Relaxed surfaces of CdGa2S4 (I-4)

Miller indices refer to the conventional cell with roughly a = 5.6 Å, c = 10.1 Å. A slab's termination, or an adsorbate's site, needn't be the most stable one. Unless it was free, the lattice is the bulk crystal's, which may come from another functional.

A (100) slab (4 Cd, 8 Ga and 16 S atoms), relaxed in r2SCAN+rVV10:
28
Lattice="5.5581 0 0 0 10.1387 0 0 0 25.7146" pbc="T T F"
S 3.884 1.158 7.027
S 1.381 3.864 7.329
Ga 2.801 2.473 8.381
Cd 5.295 0.444 8.819
Ga 0.318 4.644 9.035
S 4.15 3.659 9.953
S 1.248 6.468 9.965
S 1.576 1.423 10.125
S 4.088 8.751 10.178
Ga 2.751 10.121 11.424
Cd 2.807 5.133 11.502
Ga 5.542 7.618 11.502
S 4.042 1.391 12.703
S 1.496 8.771 12.761
S 1.283 3.701 12.953
S 4.295 6.46 13.011
Cd 5.53 0.064 14.212
Ga 2.795 2.549 14.213
Ga 0.028 5.052 14.29
S 4.249 3.682 15.537
S 1.203 6.493 15.59
S 1.531 1.398 15.749
S 4.187 8.728 15.762
Ga 2.461 9.713 16.68
Cd 3.042 5.513 16.896
Ga 5.537 7.542 17.334
S 1.398 8.933 18.386
S 4.453 6.227 18.687

A (100) slab (6 Cd, 12 Ga and 24 S atoms), relaxed in r2SCAN+rVV10 with the first 18 atoms held:
42
Lattice="5.5581 0 0 0 10.1387 0 0 0 31.2726" pbc="T T F"
S 4.06 1.387 12.748
S 1.499 8.752 12.749
S 1.28 3.682 12.966
S 4.277 6.456 12.967
Cd 0 0 14.247
Ga 2.779 2.535 14.247
Ga 0 5.069 14.247
S 4.278 3.682 15.528
S 1.281 6.456 15.527
S 1.498 1.387 15.746
S 4.059 8.752 15.745
Ga 2.779 0 17.026
Cd 2.779 5.069 17.026
Ga 0 7.604 17.026
S 4.06 1.387 18.306
S 1.499 8.752 18.307
S 1.28 3.682 18.524
S 4.277 6.456 18.525
S 3.889 1.144 7.028
S 1.386 3.849 7.321
Ga 2.806 2.461 8.379
Cd 5.308 0.457 8.825
Ga 0.318 4.634 9.022
S 4.16 3.643 9.95
S 1.25 6.459 9.944
S 1.585 1.429 10.138
S 4.086 8.766 10.172
Ga 2.769 10.135 11.447
Cd 2.784 5.098 11.482
Ga 5.545 7.622 11.474
Cd 5.553 0.028 19.79
Ga 2.792 2.553 19.799
Ga 0.01 5.066 19.826
S 4.252 3.697 21.1
S 1.194 6.499 21.135
S 1.529 1.389 21.329
S 4.177 8.712 21.323
Ga 2.461 9.703 22.251
Cd 3.029 5.526 22.448
Ga 5.531 7.531 22.893
S 1.393 8.918 23.952
S 4.448 6.213 24.244
